Relaxed point defects in Cu2InBSe4 (I-4)

Each is one defect in a periodic cell, named by the atoms that it adds and removes. Nearby atoms may have rearranged, and its site needn't be the most stable one. Unless it was free, the lattice is the bulk crystal's, which may come from another functional.

One interstitial Cl atom (B6ClCu12In6Se24, atomic moments summing to 0.9 μB), relaxed in HSE06:
49
Lattice="2.7566 -8.2697 -5.4174 2.7566 8.2697 -5.4174 8.2697 -2.7566 5.4174" pbc="T T T"
Se 7.049 -1.079 -9.317
Cu 5.663 -2.579 -8.055
Se 7.148 1.329 -6.993
Se 3.85 4.251 -7.006
Se 3.919 -1.216 -6.93
Se 9.392 -1.249 -6.879
Cu 8.308 -2.798 -5.405
In 5.546 0.063 -5.405
In 5.496 5.486 -5.437
In 5.583 -5.502 -5.297
Cu 2.791 -2.614 -5.335
Se 4.218 -3.859 -3.875
Se 6.817 -1.62 -3.917
Se 12.335 -1.593 -3.877
Se 4.082 1.527 -3.872
Se 9.704 1.607 -3.894
Se 6.565 3.586 -3.872
Se 6.899 -7.119 -3.808
Se 9.762 -3.864 -3.837
Cu 2.493 0.071 -2.797
B 5.56 -8.237 -2.692
Cu 2.738 -5.472 -2.736
B 5.493 -2.69 -2.744
B 11.053 -2.704 -2.682
Cu 8.262 -0.017 -2.726
B 10.949 2.773 -2.723
Cu 8.279 -5.419 -2.639
B 5.356 2.568 -2.641
Cu 7.844 5.09 -2.422
Se 4.198 -1.378 -1.815
Se 9.988 -6.824 -1.474
Se 6.625 -3.946 -1.527
Se 9.902 -1.424 -1.536
Se 6.602 1.347 -1.473
Se 4.384 3.993 -1.498
Se 9.828 4.058 -1.531
Se 1.178 1.588 -1.447
Cu 5.483 -0.204 -0.065
In 8.351 -8.214 -0.03
Cu 5.534 -5.51 -0.025
Cu 11.02 0.065 0.006
In 8.211 -2.588 0.05
In 8.251 2.731 0.055
Cl 5.099 -2.219 0.879
Se 9.433 -4.344 1.516
Se 9.793 1.372 1.612
Se 7.291 -0.789 1.682
B 8.538 0.276 2.797
Cu 8.256 -2.743 5.401

One interstitial Cl atom (B6ClCu12In6Se24, charge -1), relaxed in HSE06:
49
Lattice="2.7566 -8.2697 -5.4174 2.7566 8.2697 -5.4174 8.2697 -2.7566 5.4174" pbc="T T T"
Se 6.596 -1.378 -9.119
B 7.923 -0.22 -8.047
Cu 5.327 -2.99 -7.929
Se 9.286 -1.407 -6.916
Se 7.07 1.247 -6.877
Se 3.945 4.345 -6.927
Se 3.904 -1.223 -6.847
In 10.97 -0.064 -5.468
Cu 8.307 -2.906 -5.357
Cu 2.801 -2.826 -5.37
Cu 13.731 -2.781 -5.373
Cu 2.801 2.9 -5.397
In 5.588 -5.737 -5.312
In 5.512 -0.003 -5.279
Cl 8.614 -6.145 -4.575
Se 6.406 -7.763 -3.977
Se 9.825 1.682 -3.957
Se 6.711 3.971 -3.987
Se 4.328 -3.948 -3.873
Se 6.859 -1.694 -3.887
Se 4.171 1.656 -3.872
Se 10.007 -3.672 -3.79
Se 12.436 -1.441 -3.823
Cu 8.502 -0.128 -2.932
B 5.516 2.765 -2.774
Cu 8.196 5.489 -2.756
B 5.583 -2.789 -2.706
Cu 2.769 0.018 -2.674
Cu 2.822 -5.394 -2.633
B 11.201 -2.572 -2.63
Cu 8.64 -5.192 -2.451
Se 6.917 1.493 -1.986
Se 4.486 -1.446 -1.562
Se 9.868 4.067 -1.57
Se 9.92 -7.04 -1.48
Se 6.712 -4.082 -1.535
Se 9.974 -1.364 -1.48
Se 1.109 1.432 -1.528
Se 4.365 3.932 -1.482
Cu 6.029 -0.039 -0.377
Cu 5.499 -5.472 0.009
In 8.341 -2.751 -0.003
In 8.195 2.752 -0.024
In 2.713 -2.479 0.06
Se 6.954 -1.178 1.524
Se 9.48 1.111 1.548
Se 9.633 -4.362 1.553
B 8.307 -5.465 2.71
B 8.247 -0.053 2.71

One interstitial N atom (B6Cu12In6NSe24, charge -3), loosely relaxed in r2SCAN:
49
Lattice="2.7566 -8.2697 -5.4174 2.7566 8.2697 -5.4174 8.2697 -2.7566 5.4174" pbc="T T T"
Se 6.841 -1.31 -9.142
B 8.157 -0.126 -8.057
Cu 5.518 -2.861 -7.917
Se 9.384 -1.425 -6.942
Se 3.9 -1.243 -6.892
Se 7.116 1.246 -6.863
Se 3.897 4.205 -6.918
In 11.042 -0.089 -5.457
In 5.541 -5.785 -5.356
Cu 8.294 -2.838 -5.404
Cu 2.818 8.161 -5.35
Cu 2.856 -2.726 -5.32
In 5.459 0.033 -5.291
Se 6.73 3.873 -4.015
Se 4.285 -3.951 -3.882
Se 9.91 -3.648 -3.877
Se 6.83 -1.695 -3.93
Se 4.035 1.62 -3.866
Se 9.768 1.615 -3.928
Se 12.475 -1.526 -3.816
Se 6.737 -7.352 -3.713
Cu 8.415 -5.415 -2.947
Cu 8.352 -0.084 -2.865
Cu 8.234 5.364 -2.866
B 5.471 2.703 -2.814
Cu 2.846 -5.46 -2.653
B 5.566 -2.815 -2.707
B 11.11 -2.582 -2.659
B 11.044 2.744 -2.685
Cu 2.751 -0.114 -2.448
Se 6.701 1.392 -1.887
Se 6.752 -4.171 -1.681
Se 4.528 -1.442 -1.494
Se 9.857 -1.394 -1.484
Se 9.866 4.034 -1.537
Se 9.856 -6.844 -1.352
Se 1.164 1.307 -1.449
Se 4.417 3.909 -1.436
Cu 5.59 -5.47 -0.047
In 8.253 -2.867 0.025
In 2.739 -2.617 -0.043
Cu 10.918 0.089 0.02
Cu 5.754 0.251 0.017
In 8.142 2.714 -0.038
N 6.705 1.672 1.176
Se 6.88 -1.355 1.465
Se 9.642 -4.402 1.618
Se 9.623 1.256 1.63
B 7.571 1.081 2.068

One interstitial N atom (B6Cu12In6NSe24, charge -1), loosely relaxed in r2SCAN:
49
Lattice="2.7566 -8.2697 -5.4174 2.7566 8.2697 -5.4174 8.2697 -2.7566 5.4174" pbc="T T T"
Se 6.947 -1.117 -9.28
Cu 5.473 -2.769 -8.197
B 8.231 0.024 -8.072
Cu 5.435 2.685 -7.992
Se 9.436 -1.295 -6.969
Se 6.963 -4.113 -6.864
Se 3.999 -1.374 -6.924
Se 3.9 4.296 -6.894
Se 7.147 1.322 -6.848
Cu 8.428 -2.802 -5.454
Cu 2.759 -2.75 -5.414
In 11.067 -0.042 -5.382
Cu 2.783 2.813 -5.377
In 5.37 -5.476 -5.333
In 5.507 0.063 -5.28
Se 6.673 -1.892 -4.031
Se 9.892 1.757 -3.971
Se 6.756 -7.118 -3.879
Se 9.775 -3.99 -3.907
Se 4.023 -3.952 -3.765
Se 12.381 -1.673 -3.84
Se 4.158 1.664 -3.773
Se 6.823 3.995 -3.845
Cu 8.26 -5.539 -2.762
B 11.12 -2.897 -2.698
B 5.416 -2.817 -2.697
Cu 2.764 0.015 -2.727
Cu 8.175 -0.947 -2.534
Se 7.643 1.254 -2.46
B 5.23 2.582 -2.185
Se 6.639 -4.093 -1.585
Se 1.103 1.483 -1.575
Se 9.891 4.143 -1.562
Se 9.881 -6.946 -1.539
Se 10.073 -1.61 -1.462
Se 4.448 -1.37 -1.547
N 6.051 1.861 -1.309
In 8.08 2.618 -0.281
Cu 5.644 0.348 -0.157
Cu 5.516 -5.363 0.041
In 2.865 -2.687 0.045
In 8.198 -2.739 0.002
Cu 0.023 0.01 -0.017
Se 6.92 -0.985 1.434
Se 9.628 -4.284 1.539
Se 9.52 1.2 1.461
Cu 5.582 -2.69 2.539
B 8.331 -5.406 2.725
B 8.27 0.061 2.674

One interstitial N atom (B6Cu12In6NSe24, charge +1), loosely relaxed in r2SCAN:
49
Lattice="2.7566 -8.2697 -5.4174 2.7566 8.2697 -5.4174 8.2697 -2.7566 5.4174" pbc="T T T"
Se 6.927 -1.11 -9.294
Cu 5.475 2.742 -8.167
Cu 5.469 -2.705 -8.132
Se 7.076 -4.052 -6.977
Se 3.899 -1.312 -6.952
Se 9.395 -1.289 -6.964
Se 7.131 1.33 -6.982
Se 3.828 4.144 -6.959
In 5.56 -5.476 -5.443
Cu 2.765 -2.749 -5.416
Cu 8.291 -2.737 -5.411
In 11.021 0.008 -5.412
In 5.487 0.068 -5.411
In 5.417 5.517 -5.449
Cu 2.773 2.736 -5.296
Se 6.847 -7.153 -3.904
Se 4.184 -3.926 -3.887
Se 9.693 -3.904 -3.876
Se 6.772 -1.659 -3.947
Se 12.33 -1.65 -3.895
Se 9.656 1.61 -3.883
Se 6.844 4.004 -3.944
Se 4.284 1.657 -3.769
Cu 8.471 -0.287 -2.914
B 5.506 -8.249 -2.716
Cu 8.263 -5.52 -2.73
B 5.488 -2.783 -2.719
B 11.044 -2.796 -2.707
Cu 2.73 0.065 -2.721
B 10.997 2.727 -2.686
B 5.618 2.914 -2.598
Se 6.639 -4.08 -1.564
Se 4.301 -1.484 -1.601
N 6.508 2.402 -1.598
Se 9.853 4.052 -1.557
Se 9.882 -6.94 -1.528
Se 9.959 -1.506 -1.495
Se 1.141 1.461 -1.513
Se 7.007 0.672 -1.304
In 8.175 2.762 -0.075
Cu 5.494 -5.5 -0.018
In 8.293 -2.825 -0.009
Cu 5.404 -0.332 0.144
Se 9.578 -4.422 1.566
Se 7.017 -1.202 1.619
Se 9.587 1.177 1.583
Cu 5.491 -2.732 2.682
B 8.294 0.042 2.754
Cu 8.256 -2.775 5.384

One interstitial N atom (B6Cu12In6NSe24, charge -2, atomic moments summing to 0.8 μB), loosely relaxed in r2SCAN:
49
Lattice="2.7566 -8.2697 -5.4174 2.7566 8.2697 -5.4174 8.2697 -2.7566 5.4174" pbc="T T T"
Se 6.834 -1.288 -9.133
Cu 5.479 -2.885 -7.97
B 8.119 -0.094 -8.021
Se 9.341 -1.388 -6.881
Se 3.893 -1.265 -6.907
Se 7.085 1.287 -6.853
Se 3.909 4.244 -6.942
Cu 8.28 -2.863 -5.383
Cu 2.822 8.157 -5.365
In 5.523 -5.761 -5.349
Cu 2.834 -2.732 -5.339
In 5.457 0.009 -5.316
Se 6.747 3.925 -3.98
Se 4.285 -3.925 -3.861
Se 9.865 -3.723 -3.855
Se 6.844 -1.675 -3.915
Se 12.438 -1.55 -3.859
Se 4.094 1.624 -3.878
Se 9.761 1.655 -3.927
Se 6.713 -7.344 -3.703
Cu 8.452 -5.517 -2.935
Cu 8.377 -0.069 -2.889
B 5.48 2.734 -2.797
Cu 2.806 -5.46 -2.685
B 5.591 -2.792 -2.684
B 11.11 -2.625 -2.674
Cu 8.165 5.451 -2.722
Cu 2.791 -0.08 -2.487
Se 6.737 1.422 -1.886
Se 6.774 -4.13 -1.618
Se 4.529 -1.429 -1.482
Se 9.903 -1.374 -1.524
Se 9.843 4.048 -1.529
Se 9.893 -6.908 -1.408
Se 1.209 1.305 -1.426
Se 4.401 3.934 -1.448
In 8.277 -8.299 -0.038
Cu 5.556 -5.436 -0.034
In 8.335 -2.78 0.007
In 2.73 -2.593 -0.023
Cu 10.992 0.082 0
Cu 5.794 0.192 -0.038
In 8.16 2.698 -0.008
N 6.649 1.551 1.148
Se 9.645 -4.374 1.601
Se 6.928 -1.305 1.557
Se 9.592 1.179 1.579
B 7.508 0.776 1.98
B 8.277 -5.485 2.729

One interstitial N atom (B6Cu12In6NSe24, atomic moments summing to 0.8 μB), loosely relaxed in r2SCAN:
49
Lattice="2.7566 -8.2697 -5.4174 2.7566 8.2697 -5.4174 8.2697 -2.7566 5.4174" pbc="T T T"
Se 6.934 -1.102 -9.317
Cu 5.441 -2.671 -8.157
Cu 5.475 2.739 -8.154
Se 7.032 -4.009 -6.983
Se 9.401 -1.305 -6.972
Se 7.128 1.318 -6.973
Se 3.83 4.145 -6.961
Se 3.904 -1.309 -6.931
In 5.424 5.532 -5.469
In 5.572 -5.477 -5.444
Cu 2.763 -2.767 -5.411
Cu 8.313 -2.757 -5.412
In 5.494 0.064 -5.382
Cu 2.769 2.709 -5.314
Se 6.785 -1.684 -3.951
Se 6.814 4.01 -3.956
Se 6.851 -7.15 -3.895
Se 4.186 -3.935 -3.881
Se 9.718 -3.916 -3.873
Se 12.337 -1.656 -3.893
Se 9.672 1.618 -3.915
Se 4.276 1.658 -3.759
Cu 8.466 -0.243 -2.923
B 5.508 -8.258 -2.714
Cu 8.269 -5.514 -2.727
B 5.498 -2.784 -2.72
B 11.05 -2.797 -2.693
Cu 2.729 0.039 -2.722
B 10.996 2.722 -2.692
B 5.581 2.958 -2.567
Se 6.645 -4.079 -1.557
Se 4.325 -1.483 -1.589
N 6.455 2.461 -1.557
Se 9.849 4.026 -1.553
Se 9.892 -6.951 -1.536
Se 9.946 -1.5 -1.516
Se 1.154 1.456 -1.509
Se 6.989 0.712 -1.327
In 8.175 2.72 -0.072
In 8.273 -8.279 -0.008
Cu 5.474 -5.483 -0.015
In 8.288 -2.809 0
Cu 5.431 -0.311 0.161
Se 9.581 -4.423 1.562
Se 7.028 -1.223 1.637
Se 9.592 1.163 1.572
Cu 5.486 -2.76 2.677
B 8.315 0.03 2.748
Cu 8.248 -2.775 5.365

One interstitial N atom (B6Cu12In6NSe24, atomic moments summing to 0.7 μB), loosely relaxed in HSE06:
49
Lattice="2.7566 -8.2697 -5.4174 2.7566 8.2697 -5.4174 8.2697 -2.7566 5.4174" pbc="T T T"
Se 6.962 -1.106 -9.315
Cu 5.437 -2.669 -8.152
Cu 5.474 2.739 -8.135
Se 7.035 -4.052 -6.986
Se 9.397 -1.281 -6.984
Se 7.126 1.293 -6.972
Se 3.83 4.173 -6.958
Se 3.89 -1.287 -6.923
In 5.431 5.53 -5.469
In 5.554 -5.479 -5.443
Cu 2.761 -2.783 -5.395
Cu 8.302 -2.753 -5.42
In 5.498 0.054 -5.388
Cu 8.231 2.776 -5.422
Cu 2.778 2.704 -5.306
Se 6.816 -7.134 -3.888
Se 4.216 -3.935 -3.859
Se 9.733 -3.913 -3.879
Se 6.76 -1.679 -3.94
Se 12.305 -1.649 -3.88
Se 9.712 1.608 -3.917
Se 6.798 4.012 -3.948
Se 4.319 1.661 -3.764
Cu 8.488 -0.256 -2.943
B 5.504 -8.256 -2.718
Cu 8.272 -5.516 -2.718
B 5.5 -2.778 -2.71
B 11.043 -2.801 -2.699
Cu 2.734 0.054 -2.734
B 10.994 2.72 -2.696
B 5.58 2.961 -2.594
Se 4.323 -1.493 -1.588
N 6.465 2.466 -1.584
Se 9.847 4.003 -1.559
Se 9.898 -6.981 -1.54
Se 6.643 -4.052 -1.548
Se 9.952 -1.522 -1.509
Se 1.142 1.473 -1.512
Se 6.976 0.741 -1.345
In 8.192 2.717 -0.058
In 8.275 -8.29 -0.02
In 8.295 -2.811 -0.001
Cu 10.988 5.494 -0.036
Cu 5.406 -0.299 0.176
Se 9.556 -4.419 1.572
Se 7.059 -1.212 1.612
Se 9.569 1.16 1.571
Cu 5.493 -2.748 2.677
B 8.315 0.022 2.738

One interstitial N atom (B6Cu12In6NSe24, charge -1), loosely relaxed in HSE06:
49
Lattice="2.7566 -8.2697 -5.4174 2.7566 8.2697 -5.4174 8.2697 -2.7566 5.4174" pbc="T T T"
Se 6.982 -1.103 -9.282
Cu 5.48 -2.763 -8.211
B 8.242 0.025 -8.075
Cu 5.413 2.678 -7.974
Se 9.429 -1.281 -6.969
Se 6.954 -4.147 -6.862
Se 3.998 -1.347 -6.927
Se 7.157 1.306 -6.857
Se 3.909 4.333 -6.893
Cu 8.407 -2.813 -5.446
In 11.067 -0.034 -5.396
Cu 2.786 2.822 -5.381
In 5.367 -5.476 -5.322
In 5.508 0.07 -5.295
Se 6.63 -1.891 -4.044
Se 6.741 -7.126 -3.881
Se 9.793 -3.991 -3.906
Se 9.894 1.73 -3.942
Se 4.034 -3.959 -3.751
Se 12.344 -1.671 -3.849
Se 4.194 1.669 -3.772
Se 6.802 3.983 -3.833
Cu 8.254 -5.539 -2.76
B 11.115 -2.898 -2.708
B 5.412 -2.823 -2.697
Cu 2.775 0.017 -2.725
Cu 8.159 -0.931 -2.557
Se 7.622 1.306 -2.452
B 5.246 2.578 -2.185
Se 9.883 -6.971 -1.553
Se 6.644 -4.063 -1.581
Se 1.114 1.508 -1.586
Se 9.896 4.117 -1.563
Se 10.07 -1.627 -1.473
Se 4.458 -1.394 -1.548
N 6.089 1.884 -1.309
In 8.106 2.631 -0.266
Cu 5.648 0.335 -0.163
Cu 11.02 -5.506 0.004
In 8.209 -2.74 0.01
Cu 0.024 0.016 -0.018
Cu 5.515 -5.373 0.057
In 2.874 -2.682 0.054
Se 6.945 -1 1.44
Se 9.597 -4.287 1.542
Se 9.491 1.197 1.458
Cu 5.576 -2.705 2.546
B 8.326 -5.418 2.723
B 8.268 0.053 2.666

One interstitial N atom (B6Cu12In6NSe24, charge -2, atomic moments summing to 0.8 μB), loosely relaxed in HSE06:
49
Lattice="2.7566 -8.2697 -5.4174 2.7566 8.2697 -5.4174 8.2697 -2.7566 5.4174" pbc="T T T"
Se 6.852 -1.288 -9.128
Cu 5.477 -2.903 -7.952
B 8.133 -0.095 -8.036
Se 3.917 4.293 -6.955
Se 9.34 -1.362 -6.887
Se 3.893 -1.236 -6.925
Se 7.091 1.255 -6.864
Cu 8.259 -2.859 -5.388
Cu 2.828 -2.731 -5.35
Cu 2.818 8.181 -5.366
In 5.526 -5.775 -5.338
In 5.456 0.012 -5.316
Se 6.725 3.912 -3.973
Se 4.309 -3.922 -3.866
Se 9.878 -3.727 -3.863
Se 6.809 -1.667 -3.9
Se 12.403 -1.538 -3.854
Se 4.108 1.625 -3.877
Se 9.786 1.65 -3.915
Se 6.724 -7.338 -3.696
Cu 8.466 -5.521 -2.906
Cu 8.374 -0.067 -2.868
B 5.475 2.726 -2.799
Cu 2.809 -5.455 -2.684
B 5.576 -2.79 -2.677
B 11.102 -2.629 -2.686
Cu 8.161 5.449 -2.714
Cu 2.781 -0.069 -2.497
Se 6.734 1.447 -1.871
Se 6.756 -4.112 -1.618
Se 4.52 -1.442 -1.48
Se 9.913 -1.395 -1.523
Se 9.847 4.037 -1.532
Se 9.916 -6.948 -1.424
Se 1.197 1.338 -1.446
Se 4.401 3.889 -1.444
In 8.278 -8.292 -0.043
Cu 5.552 -5.46 -0.022
In 8.316 -2.777 -0.015
In 2.731 -2.604 -0.004
Cu 11.005 0.094 -0.008
Cu 5.803 0.183 -0.027
In 8.173 2.693 0.01
N 6.676 1.542 1.143
Se 9.603 -4.361 1.579
Se 6.954 -1.296 1.563
Se 9.58 1.166 1.579
B 7.525 0.762 1.972
B 8.27 -5.47 2.72

One interstitial N atom (B6Cu12In6NSe24, charge -3), loosely relaxed in HSE06:
49
Lattice="2.7566 -8.2697 -5.4174 2.7566 8.2697 -5.4174 8.2697 -2.7566 5.4174" pbc="T T T"
Se 6.896 -1.293 -9.172
B 8.178 -0.124 -8.062
Cu 5.539 -2.853 -7.934
Se 9.372 -1.406 -6.944
Se 3.909 -1.213 -6.929
Se 7.113 1.22 -6.885
Se 3.898 4.224 -6.934
In 11.031 -0.089 -5.47
In 5.546 -5.814 -5.354
Cu 8.248 -2.839 -5.417
Cu 2.82 8.174 -5.374
Cu 2.859 -2.672 -5.334
In 5.47 0.017 -5.311
Se 6.698 3.835 -3.991
Se 4.31 -3.942 -3.916
Se 9.934 -3.619 -3.905
Se 6.8 -1.692 -3.917
Se 4.072 1.603 -3.882
Se 9.786 1.606 -3.923
Se 12.454 -1.514 -3.834
Se 6.756 -7.319 -3.686
B 10.352 -7.1 -3.307
Cu 8.431 -5.352 -2.864
Cu 8.215 5.323 -2.851
Cu 8.348 -0.082 -2.836
B 5.463 2.675 -2.796
Cu 2.849 -5.437 -2.689
B 5.54 -2.817 -2.711
B 11.117 -2.572 -2.677
B 11.042 2.743 -2.695
Cu 2.764 -0.09 -2.508
Se 6.676 1.381 -1.84
Se 6.716 -4.148 -1.668
Se 4.504 -1.48 -1.517
Se 9.863 -1.429 -1.487
Se 1.176 1.33 -1.461
Se 9.868 3.994 -1.537
Se 4.409 3.872 -1.448
Se 9.877 -6.874 -1.321
Cu 5.563 -5.497 -0.028
In 8.214 -2.855 0.011
In 2.76 -2.653 -0.041
Cu 10.931 0.068 0.014
In 8.156 2.707 -0.038
Cu 5.744 0.213 0.088
N 6.736 1.729 1.226
Se 6.883 -1.391 1.491
Se 9.598 -4.395 1.599
Se 9.612 1.244 1.637

One interstitial N atom (B6Cu12In6NSe24, charge +1), loosely relaxed in HSE06:
49
Lattice="2.7566 -8.2697 -5.4174 2.7566 8.2697 -5.4174 8.2697 -2.7566 5.4174" pbc="T T T"
Se 6.956 -1.111 -9.291
Cu 5.463 -2.706 -8.144
Cu 5.471 2.747 -8.146
Se 7.075 -4.107 -6.97
Se 9.398 -1.272 -6.979
Se 7.133 1.311 -6.981
Se 3.83 4.183 -6.955
Se 3.892 -1.297 -6.94
In 5.533 -5.486 -5.438
Cu 2.764 -2.764 -5.398
Cu 8.285 -2.737 -5.422
In 5.485 0.069 -5.424
Cu 8.234 2.771 -5.416
In 5.425 5.516 -5.435
Cu 2.787 2.737 -5.29
Se 6.809 -7.14 -3.895
Se 4.214 -3.92 -3.864
Se 9.71 -3.895 -3.868
Se 6.747 -1.654 -3.94
Se 12.306 -1.648 -3.878
Se 9.698 1.609 -3.889
Se 6.817 4.001 -3.917
Se 4.323 1.659 -3.766
Cu 8.511 -0.308 -2.974
B 5.502 -8.253 -2.712
Cu 8.256 -5.518 -2.722
B 5.497 -2.778 -2.707
B 11.045 -2.797 -2.7
Cu 2.728 0.073 -2.735
B 10.994 2.729 -2.689
B 5.612 2.897 -2.596
Se 4.301 -1.5 -1.599
N 6.518 2.378 -1.604
Se 9.852 4.041 -1.572
Se 9.883 -6.959 -1.534
Se 6.632 -4.055 -1.549
Se 9.966 -1.519 -1.484
Se 1.123 1.484 -1.526
Se 6.983 0.672 -1.355
In 8.195 2.784 -0.054
In 8.274 -8.279 -0.009
In 8.301 -2.831 -0.01
Cu 11.006 5.496 -0.018
Cu 5.375 -0.343 0.163
Se 9.554 -4.419 1.576
Se 7.055 -1.171 1.58
Se 9.553 1.18 1.563
Cu 5.507 -2.713 2.661
B 8.293 0.053 2.744

One interstitial Fe atom (B6Cu12FeIn6Se24, charge +2, atomic moments summing to 3.8 μB), loosely relaxed in r2SCAN:
49
Lattice="2.7566 -8.2697 -5.4174 2.7566 8.2697 -5.4174 8.2697 -2.7566 5.4174" pbc="T T T"
Cu 5.514 -0.042 -10.799
Se 6.948 -1.242 -9.262
Cu 5.424 -2.851 -8.097
B 8.071 -0.252 -7.829
Se 3.828 4.15 -6.98
Se 3.923 -1.331 -6.938
Se 7.146 1.273 -6.926
Se 9.408 -1.418 -6.738
In 5.421 -5.415 -5.499
In 5.482 5.37 -5.521
Cu 2.769 -2.743 -5.39
In 5.498 -0.018 -5.362
Cu 2.75 2.727 -5.387
Cu 8.197 -2.954 -5.315
Se 7.085 -6.766 -4.054
Se 9.802 -3.878 -3.854
Se 6.838 -1.654 -3.857
Se 4.192 1.608 -3.861
Se 9.724 1.601 -3.866
Se 6.834 3.854 -3.92
Se 4.18 -3.887 -3.839
Se 12.41 -1.645 -3.821
Cu 2.762 -5.508 -2.71
B 5.523 -2.759 -2.687
B 11.077 -2.749 -2.661
Cu 8.315 -0.052 -2.742
Cu 2.727 0.017 -2.708
B 5.52 2.741 -2.725
Cu 8.39 -5.367 -2.639
Se 6.725 1.446 -1.631
Se 4.384 4.07 -1.593
Se 9.884 -6.939 -1.516
Se 6.635 -4.077 -1.526
Se 9.905 -1.46 -1.518
Se 4.361 -1.437 -1.519
Se 1.094 1.415 -1.526
Se 9.889 4.068 -1.533
Cu 5.569 0.093 -0.114
Cu 5.567 -5.554 0.006
In 8.272 -2.784 -0.005
In 8.276 2.739 0.009
In 8.376 -8.248 0.106
Se 6.897 -1.141 1.544
Se 9.533 1.071 1.545
Se 9.584 -4.373 1.556
Fe 4.042 -0.777 1.709
Cu 5.497 -2.807 2.639
B 8.264 -5.5 2.712
B 8.223 -0.003 2.759

One interstitial Fe atom (B6Cu12FeIn6Se24, charge +4, atomic moments summing to 3.8 μB), loosely relaxed in r2SCAN:
49
Lattice="2.7566 -8.2697 -5.4174 2.7566 8.2697 -5.4174 8.2697 -2.7566 5.4174" pbc="T T T"
Se 6.956 -1.091 -9.345
Cu 5.577 -2.62 -8.097
Se 3.859 -1.305 -6.966
Se 9.389 -1.3 -7.002
Se 7.138 1.326 -7.006
Se 3.843 4.179 -6.956
In 5.504 0.043 -5.459
Cu 2.757 -8.202 -5.414
In 5.498 -5.467 -5.401
Cu 8.245 -2.698 -5.45
In 10.967 0.007 -5.42
Cu 8.237 2.746 -5.447
Se 6.833 -7.111 -3.901
Se 4.171 -3.861 -3.868
Se 6.803 -1.581 -3.904
Se 12.323 -1.593 -3.858
Se 4.141 1.631 -3.894
Se 9.683 1.647 -3.894
Se 6.775 3.888 -3.931
Se 9.634 -3.816 -3.842
B 5.512 -8.243 -2.756
B 11.081 -2.788 -2.781
B 5.388 2.866 -2.827
Cu 2.76 -5.486 -2.7
Cu 8.249 -5.508 -2.722
B 5.489 -2.697 -2.724
Cu 2.735 0.044 -2.682
Cu 8.24 0.032 -2.726
B 11.017 2.74 -2.711
Cu 8.162 5.458 -2.69
Se 6.584 -4.095 -1.608
Se 4.341 4.106 -1.564
Se 9.929 4.161 -1.606
Se 9.852 -6.927 -1.53
Se 4.383 -1.397 -1.544
Se 9.784 -1.429 -1.481
Se 1.124 1.494 -1.534
Se 6.656 1.477 -1.529
Fe 8.222 0.049 -0.162
In 2.725 -2.718 -0.055
In 8.226 3.06 -0.068
Cu 11.02 -5.511 -0.007
In 8.246 -3.022 -0.007
Cu 5.554 0.017 0.022
Cu 10.921 0.031 0.034
Se 9.633 -4.407 1.606
Se 6.97 -1.166 1.561
Se 9.518 1.248 1.562
B 8.25 0.049 2.785

One interstitial Fe atom (B6Cu12FeIn6Se24, atomic moments summing to 2 μB), loosely relaxed in r2SCAN:
49
Lattice="2.7566 -8.2697 -5.4174 2.7566 8.2697 -5.4174 8.2697 -2.7566 5.4174" pbc="T T T"
Se 6.659 -1.158 -9.335
Cu 5.393 -2.863 -8.14
B 7.756 0.018 -8.143
Se 3.909 -1.346 -6.918
Se 7.071 1.362 -6.882
Se 3.979 4.31 -6.851
Se 9.638 -1.612 -6.686
In 5.503 -5.428 -5.558
Cu 2.774 -2.792 -5.393
In 5.485 -0.044 -5.361
Cu 2.838 2.777 -5.445
Cu 8.244 -2.955 -5.323
Se 7.07 -6.807 -4.104
Se 6.874 3.793 -3.961
Se 4.233 -3.915 -3.882
Se 6.888 -1.658 -3.901
Se 4.198 1.61 -3.872
Se 9.822 1.575 -3.859
Se 9.826 -3.91 -3.824
Se 12.436 -1.581 -3.749
Cu 2.732 0.014 -2.752
Cu 8.389 -5.425 -2.673
B 5.557 -2.762 -2.735
B 11.095 -2.743 -2.658
Cu 8.335 -0.031 -2.747
B 5.561 2.73 -2.746
Cu 2.744 -5.397 -2.613
Se 6.691 -4.07 -1.556
Se 4.416 -1.434 -1.642
Se 1.108 1.429 -1.572
Se 6.718 1.424 -1.617
Se 9.89 4.05 -1.589
Se 4.428 4.099 -1.644
Se 9.911 -6.962 -1.549
Se 9.94 -1.439 -1.524
Cu 10.872 -10.949 -0.079
Cu 5.506 -0.004 -0.089
In 8.392 -8.318 0.042
Cu 5.687 -5.569 -0.003
In 8.302 -2.764 -0.018
In 8.279 2.759 -0.033
In 2.921 -2.593 0.14
Se 9.609 -4.38 1.527
Se 6.938 -1.159 1.5
Se 9.552 1.076 1.484
Fe 3.812 -0.684 2.032
Cu 5.518 -2.835 2.63
B 8.342 -5.509 2.745
B 8.251 -0.012 2.693

One interstitial Fe atom (B6Cu12FeIn6Se24, charge -2, atomic moments summing to 2.1 μB), loosely relaxed in r2SCAN:
49
Lattice="2.7566 -8.2697 -5.4174 2.7566 8.2697 -5.4174 8.2697 -2.7566 5.4174" pbc="T T T"
Se 6.874 -1.167 -9.264
Cu 5.129 -2.535 -8.298
B 8.25 -0.237 -7.96
Se 7.191 1.238 -6.89
Se 3.903 4.229 -6.914
Se 3.9 -1.227 -6.768
Se 9.303 -1.541 -6.722
In 11.071 -0.091 -5.446
In 5.593 0.036 -5.273
In 5.865 -5.394 -5.198
Cu 7.958 -3.35 -5.224
Se 6.899 3.936 -3.992
Se 6.849 -1.73 -3.89
Se 9.784 1.624 -3.914
Se 4.165 1.687 -3.934
Se 4.188 -3.878 -3.85
Se 12.469 -1.512 -3.753
Se 6.726 -7.403 -3.701
Se 9.972 -3.689 -3.73
Cu 8.011 -5.206 -3.599
Cu 8.529 -0.183 -2.901
B 5.364 3.063 -2.939
B 5.468 -2.735 -2.664
Cu 2.859 -5.452 -2.644
Cu 2.745 0.098 -2.631
B 11.027 2.785 -2.645
Cu 8.233 5.471 -2.576
B 11.175 -2.598 -2.524
Se 4.184 4.346 -2.004
Se 9.871 -6.966 -1.562
Se 6.683 -4.073 -1.626
Se 6.858 0.919 -1.617
Se 4.385 -1.39 -1.514
Se 9.938 -1.375 -1.423
Se 1.265 1.554 -1.369
Se 9.845 3.987 -1.425
Fe 5.499 2.651 -0.947
Cu 5.621 -5.507 -0.053
Cu 11.016 -10.976 -0.009
Cu 10.934 -5.559 0.039
In 8.243 -2.752 0.016
In 2.761 -2.69 0.012
In 7.953 2.71 0.023
Cu 10.974 0.132 0.067
Cu 5.578 0.05 0.171
Se 9.458 1.171 1.542
Se 9.587 -4.333 1.608
Se 6.987 -1.224 1.703
B 8.328 -0.017 2.834
